Relaxed surfaces of V2C (Pbcn)

Miller indices refer to the conventional cell with roughly a = 4.5 Å, b = 5.7 Å, c = 5.0 Å. A slab's termination, or an adsorbate's site, needn't be the most stable one. Unless it was free, the lattice is the bulk crystal's, which may come from another functional.

A (111) slab (16 C and 32 V atoms), relaxed in r2SCAN:
48
Lattice="6.7358 0 0 3.0209 6.6444 0 0 0 25.8427" pbc="T T F"
V 3.494 4.154 7.468
V 7.511 3.788 8.013
C 7.36 1.815 8.109
C 8.848 5.31 8.078
V 5.405 1.943 8.259
V 2.553 1.708 8.498
C 5.524 6.407 8.804
V 3.535 6.585 8.791
C 3.971 3.108 8.959
V 7.478 6.359 9.152
V 5.413 4.499 9.406
V 2.568 4.212 9.899
V 7.239 2.463 10.179
V 4.391 2.186 10.656
V 2.319 0.298 10.884
C 4.305 0.208 11.108
C 5.824 3.532 11.135
V 6.284 0.04 11.288
V 7.193 4.931 11.658
C 0.927 1.421 11.837
C 2.438 4.759 11.841
V 4.43 4.69 12.051
V 2.34 2.773 12.282
V 6.251 2.497 12.775
V 4.2 0.769 13.067
V 1.374 0.494 13.56
V 9.042 5.221 13.791
C 2.788 1.845 14.006
C 4.297 5.151 14.002
V 6.278 4.98 14.185
V 4.166 3.226 14.555
C 6.146 3.059 14.735
C 7.648 6.379 14.708
V 1.396 2.968 14.958
V 6.059 1.08 15.186
V 3.212 0.804 15.664
V 4.168 5.699 15.944
V 8.059 5.412 16.437
V 5.993 3.552 16.691
C 6.48 0.158 16.884
C 7.948 3.503 17.039
V 3.201 3.326 17.051
V 1.162 1.559 17.345
V 5.045 1.323 17.583
C 3.091 1.451 17.734
C 4.623 4.601 17.765
V 5.961 6.123 17.83
V 3.242 5.757 18.375

A (110) slab (12 C and 24 V atoms), relaxed in r2SCAN:
36
Lattice="5.0023 0 0 0 7.2989 0 0 0 24.3068" pbc="T T F"
V 2.854 1.646 7.458
V 4.649 5.296 7.458
C 1.178 0.919 7.935
C 1.323 4.569 7.935
V 0.471 2.761 8.326
V 2.03 6.41 8.326
V 4.612 0.25 9.019
V 2.892 3.9 9.019
C 3.759 2.072 9.099
C 3.745 5.722 9.099
V 2.082 1.304 9.911
V 0.42 4.954 9.911
V 4.621 2.432 10.842
V 2.882 6.081 10.842
V 2.115 3.499 11.644
V 0.386 7.149 11.644
C 1.264 1.674 11.705
C 1.237 5.323 11.705
C 3.738 2.837 12.601
C 3.765 6.487 12.601
V 2.887 1.012 12.663
V 4.617 4.661 12.663
V 0.381 2.079 13.465
V 2.12 5.729 13.465
V 2.921 3.207 14.396
V 4.583 6.856 14.396
C 1.244 2.439 15.208
C 1.258 6.088 15.208
V 2.111 0.611 15.288
V 0.39 4.261 15.288
V 4.531 1.75 15.981
V 2.972 5.4 15.981
C 3.824 3.592 16.372
C 3.68 7.241 16.372
V 2.148 2.865 16.849
V 0.353 6.514 16.849

A (221) slab (28 C and 56 V atoms), relaxed in r2SCAN:
84
Lattice="7.2989 0 0 -2.7879 10.6145 0 0 0 27.3424" pbc="T T F"
V 2.455 9.983 7.536
C 1.936 0.742 8.548
V -1.141 6.911 8.526
C 1.712 8.52 8.484
C -1.874 8.653 8.485
V -0.075 9.539 8.512
C 5.758 0.887 8.574
V 3.806 1.403 8.657
V 3.579 7.966 9.019
V -2.601 10.486 8.995
V 1.231 2.465 9.148
V 2.431 5.221 9.075
V 1.07 7.448 10.031
V 2.169 10.051 10.021
V 6.105 2.146 10.051
C 5.314 3.962 10.133
V -0.16 4.709 10.103
C 1.727 3.991 10.313
C 2.881 6.605 10.323
C -0.753 6.62 10.374
V 2.463 0.503 10.632
V 3.548 3.131 10.597
V 4.722 5.808 10.601
V -1.522 8.486 10.616
V 7.151 0.069 11.65
V 1.026 2.767 11.741
V 2.102 5.384 11.722
V 3.292 8.048 11.689
C 2.841 1.914 12.025
C 6.499 1.927 12.013
C -1.104 9.886 12.004
C 2.549 9.889 11.989
V 0.706 9.045 12.221
V 4.684 1.132 12.327
V 5.755 3.776 12.264
V -0.357 6.41 12.302
V 4.366 5.974 13.321
V 2.073 0.68 13.37
V 3.319 3.338 13.392
V -1.78 8.651 13.431
C -1.11 5.15 13.673
C 2.557 5.166 13.684
C 0.045 7.834 13.67
C 3.677 7.818 13.659
V 0.715 4.333 13.912
V -0.35 1.69 13.972
V 1.869 7.01 14.021
V 2.915 9.646 13.951
V 4.338 1.238 15.015
V -0.708 6.574 15.04
V 5.528 3.939 15.121
V 0.479 9.208 15.078
C 2.524 0.443 15.329
C 6.181 0.455 15.318
C 0.04 3.098 15.339
C 3.685 3.095 15.353
V 4.132 7.6 15.62
V -2.09 10.217 15.602
V 1.871 2.3 15.692
V 2.942 4.937 15.654
V 6.559 1.867 16.711
V 0.458 4.499 16.727
V 1.512 7.177 16.741
V 2.686 9.853 16.745
C -0.312 6.364 16.969
C 3.354 6.379 17.02
C 4.508 8.993 17.029
V -0.905 8.275 17.239
C 0.92 9.022 17.21
V 2.917 0.224 17.291
V 4.065 2.933 17.322
V 5.164 5.537 17.312
V -2.296 10.52 18.194
V 1.537 2.498 18.347
V 2.656 5.019 18.324
V 3.803 7.763 18.267
V 5.216 0.967 18.685
C 3.264 1.483 18.768
C -0.213 1.628 18.794
V 6.309 3.445 18.831
V 0.076 6.073 18.817
C 0.809 4.331 18.857
C 4.522 4.464 18.859
V 3.779 3.001 19.807

A (121) slab (20 C and 40 V atoms), relaxed in r2SCAN:
60
Lattice="6.7358 0 0 -0.694 8.8213 0 0 0 25.4517" pbc="T T F"
C 5.158 8.053 7.601
C 2.431 0.246 8.149
V 0.453 0.473 8.223
C 0.585 2.456 8.203
V 3.566 4.782 8.311
V 5.369 2.551 8.392
V 4.365 0.005 8.525
V 5.571 6.467 8.509
V 1.357 7.14 8.484
V 2.5 2.166 8.605
V 0.618 4.367 8.726
C 2.111 5.539 9.375
C 3.925 3.336 9.487
V 2.301 0.074 10.325
V 0.491 2.303 10.403
V 5.379 4.439 10.383
V 3.466 6.687 10.413
C 5.453 6.472 10.521
C 3.615 8.689 10.524
V 5.619 8.468 10.589
V 2.532 4.053 10.711
V 0.712 6.298 10.73
V 4.39 1.876 10.753
C 0.916 0.768 11.629
C 5.814 2.968 11.674
V 2.339 1.879 12.523
V 5.331 6.27 12.52
V 0.455 4.106 12.629
V 3.514 8.562 12.562
C 2.441 3.895 12.726
C 0.579 6.115 12.726
V 2.566 5.903 12.823
V 6.243 1.448 12.89
V 4.426 3.74 12.932
V 0.682 8.131 12.929
C 2.799 0.42 13.822
C 3.943 7.042 13.778
V 2.309 3.711 14.722
V 0.489 5.956 14.741
V 5.366 8.133 14.699
C 6.142 1.321 14.928
V 4.138 1.541 14.863
C 4.304 3.538 14.931
V 6.291 3.322 15.038
V 2.53 7.706 15.049
V 1.414 1.115 15.127
V 4.377 5.571 15.069
C 5.832 6.673 15.965
C 0.909 4.47 16.077
V 2.403 5.642 16.725
V 0.521 7.843 16.847
V 6.086 1.183 16.927
V 4.186 3.542 16.943
V 1.664 2.869 16.968
V 6.19 5.228 17.141
V 4.388 7.459 17.059
V 3.262 0.715 17.229
C 2.436 7.554 17.248
C 1.284 0.942 17.302
C 4.599 1.957 17.85

A (102) slab (20 C and 40 V atoms), relaxed in r2SCAN:
60
Lattice="5.738 0 0 0 10.3158 0 0 0 25.497" pbc="T T F"
C 0.746 8.908 7.463
V 0.664 7.155 8.134
C 3.61 0.556 8.157
C 2.1 5.674 8.166
V 4.955 1.989 8.298
V 2.278 2.029 8.401
V 3.409 7.124 8.475
V 2.219 9.525 8.544
V 3.509 4.295 8.627
V 5.076 9.528 8.602
V 0.667 4.431 8.762
C 0.71 2.572 9.453
C 5.033 7.737 9.461
V 0.686 0.761 10.339
V 3.591 0.827 10.32
V 2.131 5.934 10.34
V 5.028 5.925 10.353
C 2.167 9.702 10.536
C 3.57 4.522 10.576
V 2.21 3.075 10.784
V 5.082 3.163 10.804
V 0.671 8.324 10.806
V 3.529 8.265 10.77
C 5.008 1.362 11.667
C 0.715 6.527 11.659
V 0.667 4.715 12.506
V 5.076 9.873 12.515
V 2.202 9.956 12.532
V 3.529 4.784 12.556
C 3.589 8.503 12.738
C 2.149 3.332 12.759
V 2.209 7.051 12.941
V 3.536 1.88 12.965
V 0.662 1.962 12.982
V 5.071 7.121 12.991
C 0.73 0.158 13.83
C 5.023 5.308 13.838
V 5.067 3.511 14.691
V 2.209 3.571 14.727
V 0.656 8.672 14.693
V 3.528 8.76 14.713
C 2.168 7.313 14.921
C 3.571 2.133 14.961
V 0.71 5.91 15.144
V 2.147 0.693 15.177
V 5.052 0.758 15.158
V 3.607 5.902 15.157
C 0.705 4.098 16.036
C 5.028 9.263 16.044
V 5.071 7.404 16.735
V 0.662 2.308 16.895
V 2.229 7.54 16.87
V 3.519 2.31 16.953
V 2.329 4.711 17.022
V 3.46 9.806 17.096
V 0.784 9.847 17.199
C 2.128 0.963 17.34
C 3.638 6.161 17.331
V 5.074 4.68 17.363
C 4.992 2.927 18.034
